Relaxed structures from a DFT study of interstitial H in amorphous InGaZnO4

They can include metastable forms and reference structures, such as a clean host or a free molecule. Learned potentials proposed many of the starting structures, and made any amorphous part.

A periodic cell (24 Ga, 1 H, 24 In, 96 O and 24 Zn atoms, charge +1), relaxed in r2SCAN:
169
Lattice="12.9318 0 0 0 12.9318 0 0 0 12.9318" pbc="T T T"
O 10.503 7.781 0.02
O 11.108 1.629 0.095
O 4.647 8.608 0.064
In 7.717 3.459 0.166
Zn 2.767 8.88 0.193
In 6.378 7.139 0.311
Zn 11.143 6.033 0.412
O 7.91 1.36 0.513
O 0.144 6.314 0.494
O 1.648 11.892 0.453
O 2.551 1.593 0.65
Ga 3.316 5.473 0.685
O 7.749 5.52 0.662
O 5 0.879 0.801
Ga 1.4 2.99 0.91
O 1.144 9.151 1.047
Ga 0.269 10.816 1.051
In 5.593 10.14 1.219
O 4.909 5.95 1.363
In 11.015 3.22 1.552
Ga 8.698 11.555 1.551
Zn 2.731 12.786 1.732
O 2.244 4.377 1.777
Ga 0.596 7.556 1.757
Zn 10.449 8.584 1.757
O 6.811 8.573 1.901
O 6.866 11.765 1.929
O 0.021 2.57 2.004
O 8.937 3.327 1.995
O 10.851 5.296 2.242
O 4.065 11.274 2.339
O 9.575 10.16 2.36
In 8.733 5.447 2.494
O 9.662 12.844 2.479
O 2.031 6.745 2.592
In 8.427 1.471 2.801
O 12.642 11.064 2.778
In 5.322 0.111 2.87
O 12.179 8.122 2.884
Zn 5.401 5.484 3.076
O 9.386 7.413 3.085
O 6.453 1.806 3.205
O 3.097 0.711 3.388
Ga 1.531 5.031 3.403
In 8.033 8.964 3.527
Zn 10.883 11.629 3.457
O 7.148 5.055 3.804
Ga 0.021 2.337 3.858
O 11.155 2.722 3.87
O 2.415 9.163 3.85
Zn 0.4 9.633 3.87
Zn 3.289 2.554 3.976
In 11.154 6.537 3.98
Ga 3.722 10.503 4.023
O 4.593 3.904 4.05
Ga 2.95 7.456 4.07
O 1.54 3.331 4.204
O 4.702 6.911 4.335
O 5.387 9.746 4.254
O 12.881 5.444 4.368
O 0.315 0.726 4.676
In 6.457 3.144 4.797
O 8.359 10.396 4.93
O 5.418 12.478 4.914
Ga 2.049 0.196 4.969
O 8.533 2.25 4.987
O 9.503 5.162 4.966
O 2.39 5.898 5.02
Ga 10.039 3.333 5.158
O 7.272 7.613 5.288
O 2.747 11.456 5.28
O 10.756 11.968 5.343
Ga 5.5 8.325 5.424
Zn 6.652 11.109 5.446
Zn 4.268 5.246 5.544
Ga 7.665 5.777 5.554
O 3.062 1.494 5.848
O 0.212 9.592 5.765
Ga 0.841 5.444 6.025
O 11.257 7.12 5.994
Zn 12.15 12.868 6.238
O 6.22 4.802 6.263
Ga 9.472 11.105 6.377
O 4 8.37 6.5
In 4.788 0.519 6.618
Zn 8.095 1.253 6.635
O 6.252 2.068 6.659
Zn 1.541 10.676 6.675
Ga 12.441 8.271 6.761
O 7.859 12.233 6.763
O 10.488 3.503 6.914
O 0.602 3.847 6.85
O 6.306 9.602 6.86
O 3.602 4.319 7.046
O 1.003 12.531 7.045
In 10.344 5.618 7.133
O 9.757 9.363 7.123
O 0.854 6.893 7.19
In 2.338 2.753 7.337
O 8.388 6.18 7.318
In 8.002 8.375 7.261
Zn 2.586 7.665 7.535
In 5.323 3.657 7.978
In 4.539 9.912 7.962
O 11.724 1.075 8.071
O 2.389 9.682 8.149
O 10.232 11.654 8.108
O 5.082 12.016 8.181
O 4.147 1.724 8.333
In 12.114 3.258 8.314
O 12.352 8.686 8.537
O 8.504 1.159 8.651
O 11.599 5.329 8.692
Zn 10.727 9.86 8.796
In 7.154 12.276 8.768
Ga 10.206 0.356 8.919
In 0.573 0.213 8.98
O 1.228 2.331 9.069
O 7.372 7.78 9.143
H 3.434 5.951 9.187
Zn 12.856 6.648 9.201
O 3.31 6.928 9.171
Zn 7.712 5.862 9.294
O 6.694 4.128 9.514
O 3.998 4.315 9.699
Ga 4.378 0.661 9.825
In 1.07 9.549 9.806
O 12.929 11.29 9.796
O 5.093 9.359 9.943
O 7.708 10.702 9.908
Zn 7.492 2.315 9.996
O 11.254 2.978 10.213
Ga 6.911 9.098 10.336
O 3.114 12.272 10.304
O 6.237 0.651 10.351
O 1.045 5.387 10.352
O 9.25 5.821 10.51
In 2.22 3.635 10.602
O 10.166 9.322 10.598
O 10.206 12.789 10.719
In 4.082 7.693 10.947
O 0.156 7.92 10.935
Ga 10.049 4.231 10.958
Ga 5.272 4.508 11.002
O 0.14 0.693 11.095
O 3.51 1.768 11.125
Zn 4.082 10.745 11.102
Zn 9.225 10.915 11.138
O 2.66 9.381 11.186
O 8.736 2.931 11.326
Zn 11.917 11.997 11.338
O 5.567 6.272 11.39
Zn 9.212 7.594 11.382
Ga 12.15 2.285 11.674
Ga 0.969 6.478 11.795
Zn 11.654 8.934 11.827
In 2.051 0.34 11.87
O 7.518 8.413 11.921
O 0.761 3.192 12.134
O 5.89 3.155 12.125
Zn 9.488 0.891 12.315
O 5.438 11.216 12.335
O 3.51 4.067 12.407
O 2.673 6.808 12.469
O 10.889 4.331 12.591
In 6.565 12.899 12.605
O 11.911 10.668 12.699
O 8.579 11.848 12.67
Ga 4.271 2.316 12.796

A periodic cell (24 Ga, 1 H, 24 In, 96 O and 24 Zn atoms, charge +1), relaxed in HSE06:
169
Lattice="12.9318 0 0 0 12.9318 0 0 0 12.9318" pbc="T T T"
O 10.505 7.788 0.023
O 11.098 1.65 0.081
O 4.656 8.615 0.066
In 7.708 3.462 0.159
Zn 2.766 8.885 0.177
In 6.367 7.14 0.315
Zn 11.158 6.043 0.428
O 7.888 1.369 0.507
O 0.147 6.356 0.481
O 1.667 11.914 0.451
O 2.534 1.613 0.632
Ga 3.315 5.479 0.682
O 7.722 5.51 0.683
O 4.965 0.875 0.817
Ga 1.388 3.007 0.897
O 1.167 9.17 1.076
Ga 0.294 10.835 1.055
In 5.597 10.138 1.222
O 4.895 5.965 1.375
In 11.007 3.231 1.539
Ga 8.686 11.558 1.557
Zn 2.82 12.811 1.682
O 2.223 4.395 1.765
Ga 0.602 7.575 1.76
Zn 10.445 8.585 1.765
O 6.812 8.583 1.903
O 6.858 11.77 1.928
O 0.005 2.589 1.987
O 8.937 3.325 1.981
O 10.839 5.298 2.251
O 9.558 10.161 2.354
O 4.086 11.266 2.351
In 8.731 5.444 2.491
O 9.643 12.853 2.476
O 2.014 6.744 2.602
In 8.43 1.485 2.798
O 12.638 11.062 2.772
In 5.34 0.094 2.906
O 12.176 8.115 2.882
Zn 5.407 5.479 3.079
O 9.381 7.406 3.088
O 6.469 1.779 3.23
O 3.131 0.721 3.376
Ga 1.516 5.03 3.399
Zn 10.877 11.637 3.444
In 8.036 8.955 3.526
Ga 0.013 2.326 3.835
O 7.159 5.044 3.802
O 11.152 2.718 3.863
O 2.419 9.142 3.871
Zn 0.402 9.638 3.873
Zn 3.283 2.563 3.985
In 11.154 6.539 3.977
Ga 3.712 10.489 4.023
O 4.612 3.89 4.05
Ga 2.949 7.436 4.068
O 1.526 3.324 4.179
O 4.696 6.899 4.345
O 5.367 9.735 4.276
O 12.877 5.447 4.373
O 0.328 0.722 4.655
In 6.466 3.137 4.8
Ga 2.064 0.203 4.92
O 8.349 10.378 4.926
O 5.417 12.468 4.936
O 8.537 2.252 4.989
O 9.506 5.161 4.963
O 2.39 5.874 5.011
Ga 10.041 3.334 5.15
O 2.718 11.457 5.248
O 7.263 7.599 5.29
O 10.744 11.959 5.334
Ga 5.496 8.312 5.431
Zn 4.273 5.227 5.541
Zn 6.646 11.088 5.469
Ga 7.668 5.767 5.551
O 0.211 9.594 5.767
O 3.05 1.476 5.86
Ga 0.845 5.433 6.022
O 11.262 7.128 5.982
Zn 12.155 12.842 6.216
O 6.236 4.78 6.26
Ga 9.469 11.093 6.374
O 4.025 8.337 6.536
In 4.78 0.514 6.625
Zn 8.08 1.232 6.628
O 6.242 2.056 6.65
Zn 1.54 10.688 6.677
Ga 12.46 8.262 6.753
O 7.868 12.215 6.778
O 10.508 3.52 6.894
O 0.618 3.845 6.861
O 6.308 9.579 6.866
O 3.617 4.284 7.038
In 10.352 5.625 7.108
O 9.727 9.359 7.129
O 0.971 12.525 7.065
O 0.865 6.891 7.171
In 2.34 2.742 7.342
O 8.402 6.174 7.308
In 7.992 8.358 7.251
Zn 2.594 7.655 7.558
In 5.325 3.643 7.974
In 4.55 9.892 7.965
O 11.7 1.096 8.092
O 2.4 9.682 8.145
O 10.267 11.644 8.093
O 5.091 11.987 8.145
O 4.158 1.715 8.337
In 12.106 3.27 8.306
O 12.367 8.688 8.526
O 8.492 1.132 8.656
O 11.611 5.341 8.652
Zn 10.717 9.835 8.787
In 7.13 12.267 8.768
Ga 10.194 0.333 8.915
In 0.533 0.235 8.972
O 1.231 2.332 9.064
O 7.373 7.772 9.13
H 3.444 5.949 9.215
Zn 12.855 6.653 9.2
O 3.311 6.922 9.199
Zn 7.727 5.853 9.286
O 6.677 4.118 9.506
O 3.984 4.312 9.7
In 1.088 9.56 9.8
O 0.056 11.309 9.818
Ga 4.379 0.694 9.852
O 5.103 9.35 9.94
O 7.693 10.704 9.906
Zn 7.497 2.309 9.993
O 11.263 3.018 10.216
Ga 6.92 9.085 10.324
O 3.161 12.287 10.345
O 6.229 0.65 10.354
O 1.043 5.405 10.364
O 9.258 5.822 10.507
In 2.206 3.651 10.602
O 10.163 9.333 10.602
O 10.212 12.775 10.716
O 0.169 7.95 10.929
Ga 10.043 4.237 10.973
Ga 5.255 4.506 11.002
In 4.091 7.7 10.955
O 0.144 0.709 11.092
O 3.491 1.79 11.128
Zn 4.11 10.744 11.105
Zn 9.208 10.93 11.13
O 2.676 9.381 11.176
O 8.721 2.953 11.327
Zn 11.932 11.998 11.333
O 5.544 6.264 11.406
Zn 9.217 7.597 11.39
Ga 12.147 2.293 11.663
Ga 0.978 6.511 11.788
Zn 11.652 8.949 11.831
In 2.043 0.346 11.859
O 7.505 8.389 11.908
O 0.75 3.205 12.125
O 5.871 3.17 12.144
Zn 9.489 0.865 12.34
O 3.497 4.076 12.408
O 5.451 11.219 12.358
O 2.675 6.82 12.473
O 10.872 4.348 12.605
In 6.548 12.904 12.641
O 11.944 10.678 12.702
O 8.576 11.861 12.68
Ga 4.254 2.324 12.797

A periodic cell (24 Ga, 24 In, 96 O and 24 Zn atoms), relaxed in r2SCAN:
168
Lattice="12.9318 0 0 0 12.9318 0 0 0 12.9318" pbc="T T T"
O 10.447 7.774 0.029
O 11.11 1.611 0.08
O 4.635 8.592 0.15
In 7.731 3.428 0.15
Zn 2.765 8.847 0.228
In 6.292 7.133 0.289
Zn 11.096 6.038 0.413
O 7.938 1.327 0.504
O 0.097 6.262 0.539
O 1.611 11.898 0.477
O 7.688 5.499 0.64
O 2.594 1.542 0.665
Ga 3.286 5.451 0.666
O 5.053 0.869 0.807
Ga 1.399 2.903 0.909
Ga 0.246 10.794 1.05
O 1.155 9.148 1.121
In 5.603 10.116 1.23
O 4.873 5.916 1.372
In 11.009 3.213 1.527
Ga 8.696 11.53 1.571
O 2.227 4.322 1.734
Ga 0.569 7.536 1.751
Zn 10.433 8.568 1.764
Zn 2.71 12.749 1.757
O 6.81 8.546 1.936
O -0.001 2.536 1.993
O 8.929 3.313 1.984
O 6.869 11.734 1.962
O 10.817 5.277 2.239
O 9.58 10.145 2.385
O 4.067 11.24 2.351
In 8.704 5.448 2.457
O 2.039 6.703 2.512
O 9.668 12.828 2.481
In 8.445 1.461 2.815
O 12.627 11.043 2.781
In 5.324 0.097 2.879
O 12.163 8.094 2.894
Zn 5.419 5.452 3.069
O 9.374 7.39 3.09
O 6.475 1.781 3.232
Ga 1.52 4.976 3.339
O 3.125 0.708 3.38
Zn 10.879 11.606 3.474
In 8.034 8.94 3.553
Ga 0.005 2.316 3.847
O 7.163 5.055 3.811
O 11.145 2.712 3.88
O 2.408 9.08 3.945
Zn 0.383 9.601 3.862
Zn 3.312 2.549 3.994
In 11.138 6.498 3.98
Ga 2.963 7.37 3.978
Ga 3.69 10.458 4.013
O 4.628 3.884 4.055
O 1.541 3.284 4.16
O 12.881 5.397 4.31
O 4.712 6.902 4.336
O 5.318 9.702 4.379
O 0.309 0.7 4.64
In 6.483 3.135 4.817
O 2.423 5.8 4.914
O 8.363 10.395 4.929
O 5.429 12.465 4.926
Ga 2.049 0.203 4.956
O 8.552 2.243 5.007
O 9.517 5.148 4.983
Ga 10.053 3.334 5.187
O 2.692 11.444 5.2
O 7.287 7.603 5.327
O 10.739 11.982 5.355
Ga 5.505 8.255 5.497
Zn 6.655 11.094 5.465
Zn 4.304 5.25 5.554
Ga 7.712 5.764 5.572
O 0.14 9.633 5.746
O 3.089 1.473 5.84
Ga 0.88 5.369 5.948
O 11.246 7.118 5.969
Zn 12.149 12.879 6.223
O 6.259 4.794 6.276
Ga 9.48 11.086 6.394
In 4.819 0.51 6.632
Zn 1.505 10.697 6.618
Zn 8.115 1.243 6.656
O 6.274 2.063 6.681
Ga 12.471 8.238 6.721
O 0.642 3.783 6.798
O 7.881 12.228 6.773
O 10.511 3.507 6.943
O 4.33 7.987 6.881
O 6.357 9.657 6.902
O 3.621 4.272 7.007
O 0.917 6.888 6.988
O 1.017 12.569 6.996
O 9.768 9.346 7.126
In 10.417 5.634 7.191
O 8.447 6.17 7.334
In 8.013 8.37 7.301
In 2.368 2.709 7.351
Zn 2.615 7.661 7.512
In 5.322 3.66 7.997
O 2.49 9.801 7.997
In 4.593 9.896 8.001
O 11.741 1.038 8.076
O 10.23 11.614 8.137
O 5.119 12.031 8.224
O 4.157 1.694 8.338
In 12.168 3.232 8.31
O 12.413 8.629 8.495
O 11.82 5.337 8.609
O 8.526 1.136 8.668
Zn 10.823 9.81 8.781
In 7.194 12.239 8.782
Ga 10.226 0.326 8.931
In 0.599 0.124 8.962
O 1.237 2.278 9.064
Zn 0.316 6.535 9.118
O 7.384 7.736 9.166
Zn 7.746 5.817 9.265
O 2.296 7.413 9.388
O 6.71 4.125 9.522
O 4.011 4.245 9.69
In 1.19 9.361 9.739
O 0.081 11.16 9.744
Ga 4.41 0.609 9.818
O 7.639 10.646 9.949
Zn 7.494 2.301 10
O 5.033 9.239 9.971
O 11.276 2.951 10.204
O 3.148 12.236 10.319
O 6.27 0.634 10.369
O 9.317 5.792 10.447
Ga 6.849 9.021 10.368
O 0.953 5.212 10.498
In 2.247 3.58 10.606
O 10.159 9.293 10.572
O 10.233 12.725 10.724
In 3.825 7.595 10.803
Ga 10.073 4.197 10.957
Ga 5.241 4.504 11.007
O 0.109 7.91 11.024
O 0.142 0.584 11.059
O 3.54 1.722 11.132
Zn 9.201 10.862 11.126
Zn 4.096 10.701 11.154
O 8.745 2.923 11.312
O 5.401 6.304 11.346
Zn 9.214 7.565 11.341
O 2.647 9.444 11.29
Zn 11.957 11.851 11.254
Ga 12.164 2.176 11.631
Ga 0.886 6.446 11.817
Zn 11.633 8.909 11.828
In 2.063 0.305 11.865
O 7.509 8.341 11.929
O 0.796 3.009 12.122
O 5.9 3.156 12.121
Zn 9.521 0.793 12.344
O 5.486 11.181 12.335
O 3.525 4.039 12.399
O 2.609 6.784 12.481
O 10.863 4.333 12.603
In 6.586 12.88 12.59
O 11.873 10.641 12.719
O 8.591 11.801 12.682
Ga 4.294 2.287 12.795

A periodic cell (24 Ga, 1 H, 24 In, 96 O and 24 Zn atoms, net moment 1 μB), relaxed in r2SCAN:
169
Lattice="12.9318 0 0 0 12.9318 0 0 0 12.9318" pbc="T T T"
O 10.568 7.833 0.014
O 11.131 1.615 0.115
In 7.805 3.529 0.116
O 4.445 8.713 0.246
Zn 2.711 9.664 0.208
Zn 11.144 6.027 0.295
O 0.164 6.203 0.349
In 6.379 7.156 0.373
O 7.941 1.413 0.471
O 1.762 11.652 0.455
O 2.425 1.424 0.606
O 7.791 5.582 0.681
O 5.035 0.981 0.835
Ga 1.5 2.999 0.837
Ga 3.268 5.445 0.776
O 1.038 9.123 0.922
Ga 0.162 10.775 1.012
In 5.606 10.216 1.125
O 4.942 5.834 1.321
In 11.038 3.244 1.55
Ga 0.602 7.496 1.58
Ga 8.674 11.563 1.559
Zn 10.454 8.604 1.754
Zn 2.657 12.775 1.775
O 6.809 8.657 1.875
O 6.836 11.825 1.887
O 0.079 2.709 1.987
O 8.945 3.353 2
O 2.393 4.209 1.96
O 10.87 5.35 2.183
O 4.057 11.299 2.295
O 2.004 6.626 2.411
O 9.555 10.175 2.384
In 8.749 5.456 2.523
O 9.623 12.865 2.481
O 12.581 11.05 2.737
In 8.388 1.507 2.775
O 12.226 8.074 2.789
In 5.278 0.144 2.909
Zn 5.34 5.386 3.087
O 9.393 7.439 3.081
O 6.422 1.839 3.231
O 3.095 0.774 3.381
Ga 1.499 4.945 3.419
In 8.02 8.969 3.535
Zn 10.863 11.665 3.462
O 2.372 9.094 3.726
Ga 0.009 2.328 3.821
O 11.138 2.715 3.82
O 7.134 5.04 3.821
Ga 2.927 7.384 3.843
Zn 0.377 9.584 3.796
Zn 3.274 2.621 3.933
In 11.189 6.555 3.939
Ga 3.641 10.46 3.921
O 4.691 6.99 4.04
O 1.499 3.284 4.333
O 4.549 3.962 4.251
O 12.858 5.394 4.366
O 5.258 9.736 4.353
O 0.264 0.696 4.596
In 6.439 3.171 4.832
O 9.507 5.163 4.926
O 2.376 5.886 4.906
Ga 2.006 0.238 4.989
O 8.53 2.245 4.987
O 8.205 10.364 4.997
O 5.412 12.513 4.952
Ga 10.038 3.33 5.127
O 2.607 11.45 5.05
O 7.254 7.607 5.231
O 10.697 11.968 5.344
Ga 5.438 8.205 5.367
Ga 7.663 5.785 5.552
Zn 6.467 11.019 5.584
Zn 4.239 5.542 5.733
O 0.238 9.568 5.693
O 3.079 1.497 5.872
O 11.292 7.157 5.949
Ga 0.869 5.435 6.009
Zn 12.129 12.845 6.229
O 6.193 4.845 6.309
Ga 9.402 11.103 6.38
Zn 8.092 1.218 6.622
O 4.37 7.368 6.614
Zn 1.594 10.679 6.557
In 4.827 0.581 6.651
O 6.285 2.127 6.696
Ga 12.626 8.188 6.71
O 7.808 12.205 6.799
O 10.534 3.524 6.868
O 0.601 3.848 6.887
O 6.024 9.486 6.927
O 1.035 12.576 6.922
In 10.397 5.647 7.079
O 9.631 9.373 7.139
In 7.862 8.423 7.217
In 2.326 2.769 7.313
O 3.432 4.57 7.278
O 8.426 6.211 7.279
O 0.838 6.76 7.254
In 5.322 3.739 7.971
O 2.54 9.963 8.019
O 11.795 1.037 8.083
In 4.279 8.836 8.087
O 10.258 11.638 8.084
O 4.134 1.966 8.34
In 12.116 3.216 8.317
O 5.168 12.411 8.379
O 12.372 8.675 8.459
O 8.565 1.161 8.626
Zn 2.851 5.801 8.739
Zn 10.745 9.808 8.724
O 11.504 5.284 8.761
In 7.196 12.302 8.838
In 0.747 0.123 8.94
Ga 10.261 0.332 8.908
O 1.27 2.278 9.074
Zn 12.786 6.656 9.111
O 7.308 7.787 9.112
Zn 7.792 5.912 9.219
O 3.058 7.56 9.348
O 6.707 4.215 9.497
In 1.271 9.403 9.588
Ga 4.461 0.726 9.727
O 0.133 11.197 9.697
O 4.007 4.441 9.825
Zn 7.534 2.326 9.954
O 5.114 9.34 10.016
O 7.73 10.703 9.952
O 1.272 5.34 10.118
O 3.033 12.401 10.123
O 11.293 2.952 10.233
Ga 6.915 9.09 10.348
O 6.321 0.778 10.451
O 9.224 5.858 10.525
O 10.211 9.299 10.562
In 2.268 3.474 10.655
O 10.258 12.761 10.71
O 0.244 7.862 10.825
Zn 4.134 10.883 10.781
Ga 10.087 4.258 10.889
Ga 5.436 4.678 10.954
O 0.205 0.614 11.093
O 3.613 1.744 11.139
Zn 9.274 10.887 11.15
O 8.73 3.008 11.242
In 3.969 7.846 11.219
O 2.64 9.648 11.203
Zn 11.993 11.888 11.165
H 11.485 6.067 11.273
O 5.557 6.426 11.432
Zn 9.232 7.63 11.415
Ga 12.182 2.165 11.656
Ga 1.036 6.39 11.65
Zn 11.755 8.894 11.73
In 2.121 0.206 11.856
O 7.531 8.448 11.954
O 0.692 3.227 12.111
O 5.868 3.376 12.195
O 5.332 11.341 12.258
Zn 9.541 0.802 12.363
O 2.676 6.644 12.427
In 6.559 0.036 12.586
O 3.248 3.889 12.601
O 10.678 4.31 12.635
O 11.86 10.665 12.62
O 8.591 11.85 12.673
Ga 4.337 2.358 12.786

A periodic cell (24 Ga, 1 H, 24 In, 96 O and 24 Zn atoms, net moment 1 μB), relaxed in HSE06:
169
Lattice="12.9318 0 0 0 12.9318 0 0 0 12.9318" pbc="T T T"
O 11.1 1.656 0.086
In 7.687 3.475 0.219
O 4.48 8.691 0.244
Zn 2.75 9.664 0.2
O 0.153 6.275 0.307
Zn 11.156 6.074 0.431
In 6.361 7.138 0.401
O 1.811 11.662 0.443
O 7.912 1.382 0.5
O 2.418 1.435 0.578
O 7.772 5.55 0.695
Ga 1.482 2.998 0.837
Ga 3.267 5.424 0.772
O 4.99 0.935 0.852
O 1.09 9.146 0.952
Ga 0.221 10.799 1.019
In 5.622 10.189 1.163
O 4.931 5.814 1.336
In 11.026 3.246 1.547
Ga 0.636 7.517 1.568
Ga 8.66 11.559 1.591
Zn 10.464 8.627 1.743
Zn 2.778 12.798 1.725
O 2.343 4.228 1.95
O 6.813 8.633 1.904
O 6.838 11.803 1.926
O 0.055 2.682 1.972
O 8.942 3.338 2.009
O 10.858 5.319 2.247
O 4.088 11.28 2.326
O 1.995 6.634 2.436
O 9.551 10.173 2.396
In 8.742 5.449 2.531
O 9.634 12.872 2.467
O 12.599 11.059 2.727
In 8.427 1.507 2.842
O 12.231 8.079 2.754
In 5.319 0.126 2.951
Zn 5.339 5.385 3.107
O 9.4 7.432 3.06
O 6.457 1.823 3.253
O 3.128 0.786 3.378
Ga 1.485 4.957 3.428
Zn 10.876 11.661 3.442
In 8.038 8.953 3.549
Ga 0.002 2.312 3.802
O 11.135 2.706 3.831
O 7.143 5.03 3.829
O 2.386 9.088 3.759
Zn 0.399 9.599 3.785
In 11.204 6.59 3.92
Ga 2.935 7.379 3.857
Ga 3.646 10.456 3.948
Zn 3.259 2.632 3.969
O 4.694 6.987 4.057
O 1.47 3.291 4.328
O 4.559 3.955 4.266
O 12.858 5.426 4.383
O 5.246 9.727 4.414
O 0.282 0.686 4.572
In 6.441 3.167 4.84
Ga 2.028 0.246 4.939
O 9.507 5.169 4.94
O 2.385 5.876 4.912
O 8.551 2.252 5.021
O 8.2 10.341 5.008
O 5.426 12.509 4.982
Ga 10.053 3.341 5.139
O 2.622 11.466 5.065
O 7.269 7.595 5.25
O 10.679 11.962 5.323
Ga 5.454 8.185 5.389
Ga 7.664 5.775 5.56
Zn 6.468 10.996 5.613
O 0.231 9.62 5.677
Zn 4.247 5.526 5.75
O 3.052 1.496 5.889
O 11.273 7.236 5.904
Ga 0.881 5.454 6.009
Zn 12.133 12.805 6.183
O 6.219 4.824 6.326
Ga 9.403 11.101 6.377
Zn 8.07 1.204 6.638
O 4.397 7.344 6.633
Zn 1.601 10.704 6.571
In 4.806 0.584 6.654
O 6.272 2.118 6.69
Ga 12.613 8.248 6.686
O 7.825 12.19 6.822
O 10.592 3.599 6.864
O 0.987 12.571 6.941
O 0.622 3.913 6.961
In 10.422 5.703 6.989
O 6.044 9.442 6.974
O 0.808 6.811 7.205
In 7.88 8.415 7.235
O 9.624 9.388 7.158
In 2.324 2.769 7.34
O 3.461 4.543 7.295
O 8.446 6.208 7.285
In 5.336 3.707 7.977
O 2.54 9.926 8.012
O 11.754 1.096 8.111
In 4.268 8.811 8.09
O 10.301 11.659 8.066
O 4.132 1.956 8.348
In 12.102 3.262 8.33
O 12.403 8.739 8.436
O 5.179 12.422 8.365
O 8.547 1.153 8.659
Zn 10.766 9.833 8.714
O 11.431 5.459 8.767
Zn 2.91 5.761 8.776
In 7.179 12.294 8.842
In 0.652 0.167 8.917
Ga 10.245 0.332 8.914
O 1.246 2.287 9.08
Zn 12.878 6.708 9.054
Zn 7.758 5.884 9.167
O 7.487 7.787 9.184
O 3.102 7.522 9.357
O 6.706 4.236 9.515
In 1.285 9.45 9.598
Ga 4.465 0.712 9.736
H 10.282 5.897 9.704
O 0.172 11.234 9.725
O 4.006 4.404 9.849
Zn 7.516 2.3 9.991
O 5.14 9.289 10.007
O 7.723 10.706 9.961
O 1.264 5.34 10.115
O 11.295 2.978 10.245
O 3.127 12.355 10.189
O 9.508 5.835 10.369
Ga 6.927 9.087 10.36
O 6.307 0.761 10.479
O 10.249 9.345 10.572
In 2.255 3.466 10.665
O 10.263 12.757 10.719
O 0.249 7.862 10.794
Zn 4.194 10.84 10.819
Ga 10.072 4.122 11.044
Ga 5.42 4.652 10.982
O 0.209 0.621 11.101
O 3.578 1.744 11.128
Zn 9.273 10.94 11.125
In 3.99 7.821 11.225
O 2.669 9.608 11.198
Zn 12.002 11.894 11.181
O 8.616 3.088 11.314
Zn 9.254 7.803 11.449
O 5.565 6.396 11.454
Ga 1.059 6.413 11.631
Ga 12.203 2.156 11.657
Zn 11.806 8.917 11.737
In 2.122 0.187 11.83
O 7.512 8.419 11.969
O 0.684 3.236 12.112
O 5.814 3.342 12.224
O 5.398 11.282 12.295
O 2.685 6.634 12.431
Zn 9.545 0.721 12.463
In 6.537 0.02 12.613
O 3.227 3.878 12.611
O 11.915 10.67 12.635
O 10.768 4.382 12.669
O 8.602 11.835 12.704
Ga 4.276 2.315 12.794
O 10.583 7.84 12.922
